Relaxed structures from a DFT study of interstitial O in amorphous In-Ga-Zn oxide (In:Ga:Zn = 2:3:1)

They can include metastable forms and reference structures, such as a clean host or a free molecule. Learned potentials proposed many of the starting structures, and made any amorphous part.

A periodic cell (Ga36In24O103Zn12, charge -1, net moment 1 μB), relaxed in HSE06:
175
Lattice="13.1329 0 0 0 13.1329 0 0 0 13.1329" pbc="T T T"
O 3.776 1.882 0.349
O 9.517 3.741 0.268
Ga 9.929 1.909 0.43
In 7.392 3.689 0.516
In 7.324 7.215 0.509
O 12.49 9.082 0.459
Ga 5.143 9.388 0.49
Ga 3.944 12.417 0.552
O 0.432 0.071 0.66
O 10.261 11.537 0.653
Ga 7.05 0.034 0.829
Ga 12.765 1.675 0.84
O 11.749 5.363 0.79
O 3.652 5.168 0.917
In 12.659 7.212 1.062
In 8.307 10.332 1.084
O 8.196 1.496 1.179
Zn 2.737 6.844 1.189
O 4.833 11.028 1.342
O 0.729 3.04 1.379
O 1.969 10.654 1.433
O 9.152 6.677 1.548
O 11.129 1.016 1.626
O 6.63 8.996 1.583
Ga 9.982 4.989 1.655
O 3.819 8.43 1.714
O 5.797 3.206 1.861
O 3.307 0.035 2.114
Ga 4.373 1.659 2.076
O 7.474 11.886 2.103
O 1.007 6.242 2.195
O 6.125 6.368 2.187
Ga 11.026 12.28 2.16
O 5.91 0.673 2.468
O 8.301 4.22 2.512
Zn 13.022 4.472 2.476
In 1.3 12.413 2.456
Ga 2.874 9.712 2.708
O 12.509 11.313 2.741
In 4.607 4.756 2.757
O 9.386 9.851 2.801
Zn 9.813 8.004 2.922
Zn 5.419 8.042 2.973
O 11.838 8.029 3.136
In 7.253 2.249 3.154
O 3.495 2.839 3.194
O 11.091 4.821 3.208
In 5.635 11.724 3.211
O 1.406 8.825 3.507
In 7.562 5.85 3.631
O 9.892 12.431 3.635
Ga 12.768 9.668 3.714
O 0.885 0.884 3.75
Ga 1.658 6.986 3.786
Ga 1.845 2.412 3.883
O 3.369 6.298 3.857
O 4.151 10.235 3.893
O 0.914 3.931 4.078
Ga 8.823 10.894 4.191
O 8.869 2.108 4.346
O 5.8 4.946 4.445
Zn 11.813 6.527 4.402
O 8.822 7.271 4.402
O 1.874 11.695 4.489
Ga 10.081 0.819 4.648
O 6.984 10.68 4.566
O 11.436 2.127 4.865
In 10.163 3.808 4.881
O 5.712 7.895 4.877
O 4.739 12.582 4.943
O 6.107 2.394 4.979
O 0.527 6.442 5.082
O 12.527 10.088 5.441
Ga 3.461 11.306 5.409
Ga 1.398 0.073 5.5
O 8.304 4.722 5.46
In 4.586 6.224 5.626
In 4.557 1.313 5.652
O 2.481 1.723 5.658
Ga 0.971 4.774 5.705
Ga 5.987 9.533 5.654
O 9.646 10.607 5.816
O 11.034 5.594 5.871
Ga 6.725 3.837 5.976
Zn 9.241 6.405 6.079
O 10.415 0.187 6.335
In 11.524 11.575 6.328
O 4.362 10.044 6.5
O 13.061 0.292 6.576
O 2.597 4.536 6.556
Ga 11.633 1.768 6.684
O 0.039 3.565 6.849
Zn 8.894 9.242 6.772
O 2.569 12.292 6.934
O 5.696 5.024 6.977
O 10.413 3.357 7.144
O 3.513 7.14 7.12
O 7.008 9.349 7.19
Zn 1.85 2.762 7.309
O 7.452 2.612 7.402
O 9.4 7.63 7.508
O 4.781 1.239 7.699
In 11.865 4.956 7.749
Ga 3.608 8.858 7.672
O 0.432 6.282 7.85
O 1.832 9.267 7.94
Zn 1.42 11.124 8.05
Ga 8.939 3.357 8.213
In 2.523 5.697 8.334
O 12.574 11.505 8.325
O 11.632 1.426 8.471
Ga 12.996 0.224 8.648
Ga 6.265 1.81 8.619
O 8.354 5.062 8.587
Ga 0.703 7.962 8.605
O 1.414 1.397 8.75
In 3.396 0.233 8.912
In 6.318 5.396 8.882
Ga 6.625 8.929 8.917
Ga 9.057 6.72 9.058
O 4.779 8.832 9.131
O 10.846 5.908 9.244
O 2.409 3.747 9.293
O 7.182 7.241 9.421
O 5.896 3.417 9.47
O 12.403 8.699 9.475
O 4.32 5.532 9.594
O 7.057 0.601 9.838
O 1.867 7.136 9.814
O 4.667 11.869 9.798
O 1.989 12.025 9.778
O 9.263 2.646 9.888
Zn 12.165 10.625 10.049
Ga 1.096 2.72 10.133
Ga 4.135 3.576 10.066
O 7.519 10.087 10.072
O 12.54 3.532 10.175
Ga 11.505 7.296 10.26
O 4.141 1.646 10.395
O 12.495 0.233 10.514
In 11.184 1.882 10.471
O 9.734 7.834 10.457
Ga 8.057 1.703 10.918
Ga 3.357 11.11 10.86
In 4.207 8.243 11.024
In 6.342 11.746 10.988
Ga 8.939 9.374 11.056
O 10.337 10.64 11.089
O 2.556 9.493 11.198
O 3.558 6.302 11.452
Ga 1.454 6.481 11.476
O 12.571 6.539 11.521
O 1.442 1.945 11.734
O 13.127 10.978 11.749
In 0.969 12.953 11.75
O 9.582 1.011 11.855
O 4.329 3.794 11.896
O 5.036 10.188 11.882
Zn 9.62 12.227 12.006
Ga 4.989 1.833 12.05
O 6.817 2.376 12.079
In 12.328 4.467 12.108
O 1.272 4.739 12.059
O 2.819 12.14 12.304
O 7.76 11.949 12.513
O 11.695 2.463 12.622
Ga 4.848 5.518 12.593
O 6.701 5.394 12.689
O 5.345 7.648 12.697
O 8.46 8.886 12.746
O 5.492 0.071 12.79
In 1.26 9.694 12.84
Zn 11.523 10.46 12.81
O 1.534 7.566 12.987
In 2.395 3.365 13.11

A periodic cell (Ga36In24O103Zn12, charge -2), relaxed in r2SCAN:
175
Lattice="13.1329 0 0 0 13.1329 0 0 0 13.1329" pbc="T T T"
In 2.317 3.329 0.035
O 9.494 3.762 0.225
Ga 5.185 9.441 0.324
O 3.732 1.862 0.379
Ga 9.917 1.926 0.419
In 7.271 7.236 0.435
In 7.363 3.693 0.521
Ga 3.952 12.375 0.534
O 12.416 9.181 0.618
O 10.255 11.572 0.624
O 0.414 0.05 0.653
O 11.665 5.421 0.745
Ga 7.064 0.033 0.823
Ga 12.747 1.656 0.84
Zn 2.75 6.808 1.026
In 8.316 10.331 1.046
O 3.548 4.968 1.053
In 12.599 7.255 1.142
O 8.197 1.508 1.176
O 1.973 10.671 1.412
O 4.797 10.975 1.357
O 0.691 3.008 1.452
O 6.623 9.007 1.534
O 11.112 1.029 1.632
Ga 9.963 4.999 1.644
O 9.072 6.676 1.597
O 3.821 8.384 1.606
O 5.773 3.176 1.867
Ga 4.376 1.622 2.09
O 6.076 6.357 2.139
O 7.48 11.873 2.097
Ga 11.036 12.273 2.134
O 3.332 13.12 2.127
O 0.962 6.183 2.211
O 5.929 0.657 2.484
O 8.285 4.22 2.495
Zn 13.008 4.475 2.52
In 1.308 12.407 2.459
Ga 2.915 9.681 2.622
In 4.589 4.712 2.82
O 9.411 9.856 2.77
O 12.51 11.339 2.78
Zn 5.39 8.05 2.9
Zn 9.807 8.011 2.938
In 7.268 2.249 3.155
O 11.097 4.817 3.192
O 11.826 8.02 3.189
In 5.615 11.715 3.199
O 3.558 2.712 3.359
O 1.416 8.81 3.438
In 7.565 5.906 3.586
O 9.883 12.432 3.597
Ga 1.676 6.968 3.74
Ga 12.796 9.673 3.7
O 0.862 0.868 3.767
Ga 1.822 2.392 3.922
O 3.381 6.281 3.87
O 4.133 10.204 3.881
O 0.956 3.95 4.099
Ga 8.811 10.901 4.148
O 8.916 2.125 4.321
O 5.846 4.941 4.442
O 8.816 7.318 4.439
Zn 11.864 6.58 4.489
O 6.977 10.674 4.547
O 1.843 11.674 4.5
Ga 10.11 0.816 4.599
O 5.718 7.88 4.812
O 11.482 2.112 4.87
In 10.212 3.813 4.883
O 4.703 12.598 4.926
O 6.159 2.38 4.987
O 0.594 6.483 5.125
O 8.345 4.733 5.434
O 12.545 10.041 5.444
Ga 3.447 11.299 5.39
Ga 1.377 0.05 5.526
In 4.514 1.373 5.574
In 4.593 6.211 5.63
Ga 5.987 9.505 5.619
O 2.422 1.716 5.713
Ga 1.055 4.806 5.723
O 9.635 10.591 5.773
O 11.091 5.59 5.901
Ga 6.763 3.847 5.961
Zn 9.27 6.383 6.08
O 10.383 0.163 6.3
In 11.521 11.543 6.308
O 2.703 4.566 6.54
O 4.389 10.07 6.483
O 13.028 0.264 6.589
Ga 11.577 1.704 6.691
Zn 8.869 9.203 6.689
O 0.125 3.608 6.869
O 2.545 12.273 6.942
O 5.72 5.012 6.966
O 10.441 3.34 7.147
O 3.566 7.179 7.136
O 6.995 9.299 7.168
O 7.479 2.607 7.382
Zn 1.891 2.775 7.35
O 9.47 7.647 7.472
O 4.75 1.294 7.652
Ga 3.657 8.902 7.676
In 11.936 4.919 7.811
O 0.53 6.271 7.987
O 1.884 9.267 8.006
Zn 1.419 11.112 8.09
Ga 8.945 3.382 8.201
O 12.563 11.478 8.318
In 2.647 5.698 8.362
O 11.587 1.371 8.476
O 8.351 5.093 8.52
Ga 6.249 1.823 8.576
Ga 12.989 0.201 8.661
Ga 0.816 7.95 8.725
O 1.387 1.393 8.776
In 3.385 0.223 8.892
In 6.304 5.431 8.884
Ga 6.626 8.956 8.933
Ga 9.062 6.747 9.014
O 10.836 5.904 9.228
O 4.782 8.861 9.162
O 2.438 3.733 9.272
O 7.222 7.275 9.406
O 5.946 3.414 9.48
O 12.479 8.709 9.507
O 4.381 5.6 9.667
O 4.674 11.874 9.69
O 7.069 0.619 9.809
O 1.988 11.988 9.799
O 9.255 2.703 9.894
Ga 4.179 3.607 10.038
O 2.032 7.138 9.95
O 7.553 10.139 10.03
Zn 12.166 10.637 10.044
O 12.518 3.536 10.116
Ga 1.101 2.748 10.153
Ga 11.513 7.312 10.211
O 4.155 1.646 10.37
O 9.757 7.875 10.402
O 12.457 0.187 10.526
In 11.17 1.869 10.47
Ga 8.026 1.759 10.903
In 4.078 7.911 10.883
Ga 3.467 11.057 10.884
In 6.374 11.841 10.91
Ga 8.945 9.4 11.026
O 10.346 10.672 11.06
O 2.662 9.446 11.312
O 12.571 6.515 11.442
Ga 1.431 6.451 11.591
O 1.404 1.925 11.742
O 13.117 10.946 11.74
In 0.98 12.919 11.725
O 9.558 1.041 11.839
O 4.229 3.743 11.881
O 5.072 10.477 11.879
O 1.202 4.667 12.034
Zn 9.631 12.258 11.975
Ga 4.937 1.811 12.059
O 6.775 2.395 12.072
In 12.24 4.491 12.073
O 3.354 6.444 12.135
O 2.843 12.171 12.268
O 5.548 7.894 12.419
O 7.78 11.983 12.496
O 11.684 2.466 12.617
Ga 4.725 5.343 12.675
O 6.568 5.375 12.695
O 8.551 8.876 12.727
O 5.495 0.104 12.822
Zn 11.487 10.445 12.783
In 1.23 9.68 12.852
O 1.278 7.578 13.085

A periodic cell (Ga36In24O103Zn12, charge -2), relaxed in HSE06:
175
Lattice="13.1329 0 0 0 13.1329 0 0 0 13.1329" pbc="T T T"
In 2.317 3.321 0.035
O 9.484 3.755 0.231
Ga 5.185 9.457 0.34
O 3.752 1.894 0.379
Ga 9.907 1.923 0.418
In 7.257 7.245 0.441
In 7.363 3.696 0.519
Ga 3.956 12.386 0.535
O 12.413 9.146 0.574
O 10.247 11.558 0.636
O 0.411 0.06 0.658
O 11.663 5.437 0.726
Ga 7.055 0.039 0.815
Ga 12.732 1.657 0.838
O 3.561 4.977 1.048
Zn 2.765 6.815 1.012
In 12.614 7.247 1.142
In 8.313 10.331 1.06
O 8.187 1.506 1.172
O 0.674 3.016 1.422
O 1.95 10.664 1.419
O 4.775 10.983 1.374
O 6.621 9.018 1.534
O 11.101 1.019 1.624
Ga 9.967 5.004 1.626
O 9.072 6.673 1.56
O 3.821 8.394 1.615
O 5.789 3.187 1.874
O 3.314 0.009 2.107
Ga 4.375 1.627 2.087
O 6.083 6.371 2.146
O 7.455 11.872 2.075
Ga 11.025 12.274 2.142
O 0.96 6.193 2.222
O 5.919 0.662 2.496
O 8.293 4.216 2.488
Zn 13.026 4.466 2.525
In 1.305 12.414 2.456
Ga 2.914 9.692 2.623
In 4.588 4.714 2.817
O 9.386 9.854 2.786
O 12.505 11.337 2.765
Zn 9.8 8.005 2.912
Zn 5.398 8.058 2.907
In 7.254 2.248 3.153
O 11.097 4.805 3.176
O 11.827 8.029 3.176
In 5.621 11.716 3.2
O 3.55 2.74 3.318
O 1.421 8.814 3.448
In 7.565 5.878 3.565
O 9.878 12.426 3.611
Ga 1.686 6.975 3.746
Ga 12.799 9.678 3.7
O 0.885 0.872 3.771
Ga 1.852 2.387 3.937
O 3.385 6.279 3.885
O 4.133 10.213 3.88
O 0.966 3.932 4.103
Ga 8.822 10.891 4.178
O 8.895 2.115 4.315
O 5.845 4.952 4.431
O 8.81 7.281 4.392
Zn 11.876 6.565 4.457
O 1.85 11.684 4.492
Ga 10.084 0.812 4.616
O 6.983 10.692 4.561
O 5.719 7.909 4.825
O 11.448 2.108 4.878
In 10.2 3.809 4.867
O 4.71 12.586 4.926
O 6.135 2.392 4.987
O 0.596 6.467 5.114
O 8.347 4.719 5.427
O 12.536 10.07 5.432
Ga 3.444 11.296 5.386
Ga 1.384 0.052 5.527
In 4.543 1.336 5.612
In 4.625 6.238 5.622
Ga 5.985 9.529 5.633
O 2.457 1.707 5.711
Ga 1.068 4.799 5.715
O 9.644 10.595 5.802
O 11.076 5.591 5.871
Ga 6.768 3.845 5.958
Zn 9.263 6.396 6.046
O 10.384 0.158 6.307
In 11.529 11.553 6.323
O 4.372 10.06 6.483
O 13.029 0.268 6.583
O 2.691 4.55 6.559
Ga 11.564 1.707 6.695
Zn 8.857 9.242 6.754
O 0.116 3.625 6.861
O 5.751 5.038 6.947
O 2.547 12.271 6.934
O 10.441 3.348 7.145
O 3.572 7.166 7.129
O 6.979 9.339 7.191
Zn 1.879 2.777 7.348
O 7.483 2.605 7.382
O 9.426 7.639 7.46
O 4.775 1.249 7.669
Ga 3.653 8.885 7.676
In 11.93 4.956 7.754
O 0.538 6.278 7.984
O 1.886 9.26 8.012
Zn 1.434 11.111 8.093
Ga 8.952 3.377 8.204
O 12.572 11.488 8.323
In 2.646 5.693 8.359
O 11.594 1.376 8.477
Ga 6.268 1.809 8.581
O 8.347 5.072 8.566
Ga 12.992 0.209 8.659
Ga 0.82 7.946 8.732
O 1.396 1.386 8.77
In 3.396 0.219 8.911
In 6.3 5.411 8.876
Ga 6.614 8.941 8.944
Ga 9.055 6.736 9.007
O 10.845 5.918 9.182
O 4.772 8.843 9.17
O 2.425 3.729 9.28
O 7.21 7.258 9.385
O 5.935 3.399 9.46
O 12.479 8.696 9.512
O 4.377 5.561 9.631
O 4.678 11.874 9.71
O 7.078 0.611 9.816
O 2.003 11.993 9.8
O 9.262 2.673 9.886
Ga 4.173 3.602 10.026
O 2.038 7.137 9.95
O 7.548 10.115 10.043
Zn 12.167 10.627 10.046
Ga 1.104 2.728 10.154
O 12.529 3.511 10.159
Ga 11.513 7.293 10.205
O 4.152 1.644 10.373
O 9.754 7.856 10.401
O 12.476 0.207 10.524
In 11.177 1.87 10.472
Ga 8.036 1.748 10.909
In 4.071 7.952 10.912
Ga 3.461 11.077 10.904
In 6.379 11.82 10.905
Ga 8.948 9.382 11.034
O 10.341 10.66 11.063
O 2.659 9.466 11.332
O 12.583 6.485 11.412
Ga 1.438 6.448 11.585
O 1.415 1.921 11.746
O 13.119 10.953 11.746
In 0.975 12.923 11.738
O 9.566 1.035 11.841
O 4.232 3.743 11.867
O 5.063 10.502 11.902
Zn 9.619 12.247 11.986
Ga 4.943 1.821 12.054
O 6.783 2.402 12.067
In 12.273 4.478 12.089
O 1.22 4.676 12.062
O 3.375 6.451 12.12
O 2.836 12.19 12.278
O 5.553 7.928 12.42
O 7.766 11.995 12.483
O 11.673 2.469 12.624
Ga 4.722 5.33 12.667
O 6.56 5.383 12.717
O 8.54 8.888 12.737
O 5.489 0.12 12.836
Zn 11.487 10.447 12.788
In 1.218 9.676 12.858
O 1.287 7.574 13.076
